Relaxed point defects in GeZr3O8 (I-42m)

Each is one defect in a periodic cell, named by the atoms that it adds and removes. Nearby atoms may have rearranged, and its site needn't be the most stable one. Unless it was free, the lattice is the bulk crystal's, which may come from another functional.

One O vacancy (Ge8O63Zr24), relaxed in r2SCAN:
95
Lattice="-10.0297 0 0 0 -10.0297 0 15.0446 15.0446 10.4935" pbc="T T T"
Ge 0.001 -5.02 0.002
Zr -2.46 -2.46 0.014
Ge -5.02 0.001 0.002
Ge 0.173 0.173 0.184
O -6.078 -6.078 0.906
O 1.087 -3.974 0.937
O -3.937 -3.937 0.943
O -1.057 -1.057 0.931
O -3.974 1.087 0.937
O -1.064 -6.082 0.951
O -6.081 -1.064 0.951
O 1.509 -6.629 1.645
O -6.628 1.509 1.645
O -3.5 -6.54 1.683
O -6.54 -3.5 1.683
O -1.518 -3.495 1.683
O -3.495 -1.518 1.683
O 1.546 -1.532 1.698
O -1.532 1.546 1.698
Zr -2.53 -5.011 2.613
Zr 2.483 -5.031 2.599
Zr -5.011 -2.53 2.613
Zr -0.016 -2.49 2.617
Zr -2.49 -0.016 2.617
Zr -5.031 2.483 2.599
Zr 2.566 -0.054 2.674
Zr -0.054 2.566 2.674
O 0.979 0.978 3.452
O 4.029 4.029 3.539
O -4.021 -4.021 3.581
O 0.993 -4.016 3.565
O -0.957 -0.958 3.584
O 4.081 -0.999 3.605
O -4.016 0.993 3.565
O -0.998 4.08 3.605
O 3.584 -3.577 4.32
O -1.412 -3.534 4.327
O -3.533 -1.413 4.327
O 1.491 -1.395 4.326
O 3.59 1.437 4.298
O -1.395 1.49 4.326
O -3.576 3.584 4.32
O 1.437 3.59 4.298
Zr 0.029 0.028 5.238
Ge 2.535 2.534 5.22
Zr 5.022 5.022 5.243
Ge 2.54 -2.489 5.256
Zr 5.06 0.011 5.268
Ge -2.488 2.54 5.256
Zr 0.012 5.06 5.268
Ge 7.544 7.544 5.273
O 1.462 1.462 6.137
O 6.5 1.441 6.181
O 3.598 3.597 6.155
O 8.602 3.611 6.193
O 1.441 6.5 6.181
O 6.467 6.467 6.187
O 3.611 8.602 6.193
O 8.624 8.624 6.185
O 4.065 1.01 6.928
O 9.082 1.012 6.92
O 6.014 4.045 6.921
O 1.01 4.064 6.928
O 4.045 6.013 6.921
O 9.054 6.026 6.935
O 1.012 9.082 6.92
O 6.026 9.053 6.935
Zr 5.037 2.547 7.901
Zr 10.063 2.538 7.873
Zr 2.547 5.037 7.901
Zr 7.528 5.019 7.89
Zr 5.019 7.528 7.89
Zr 10.066 7.551 7.855
Zr 2.538 10.063 7.873
Zr 7.551 10.066 7.855
O 3.476 3.476 8.797
O 8.54 3.509 8.829
O 6.561 6.561 8.836
O 11.557 6.552 8.819
O 3.509 8.539 8.829
O 8.532 8.531 8.808
O 6.552 11.557 8.819
O 11.567 11.567 8.815
O 6.096 3.946 9.575
O 11.113 3.962 9.575
O 3.946 6.095 9.575
O 8.967 6.094 9.562
O 6.094 8.967 9.562
O 11.112 8.969 9.56
O 3.962 11.112 9.575
O 8.97 11.112 9.56
Zr 7.581 7.58 10.439
Zr 12.559 7.506 10.481
Ge 10.05 10.05 10.482
Zr 7.507 12.559 10.481
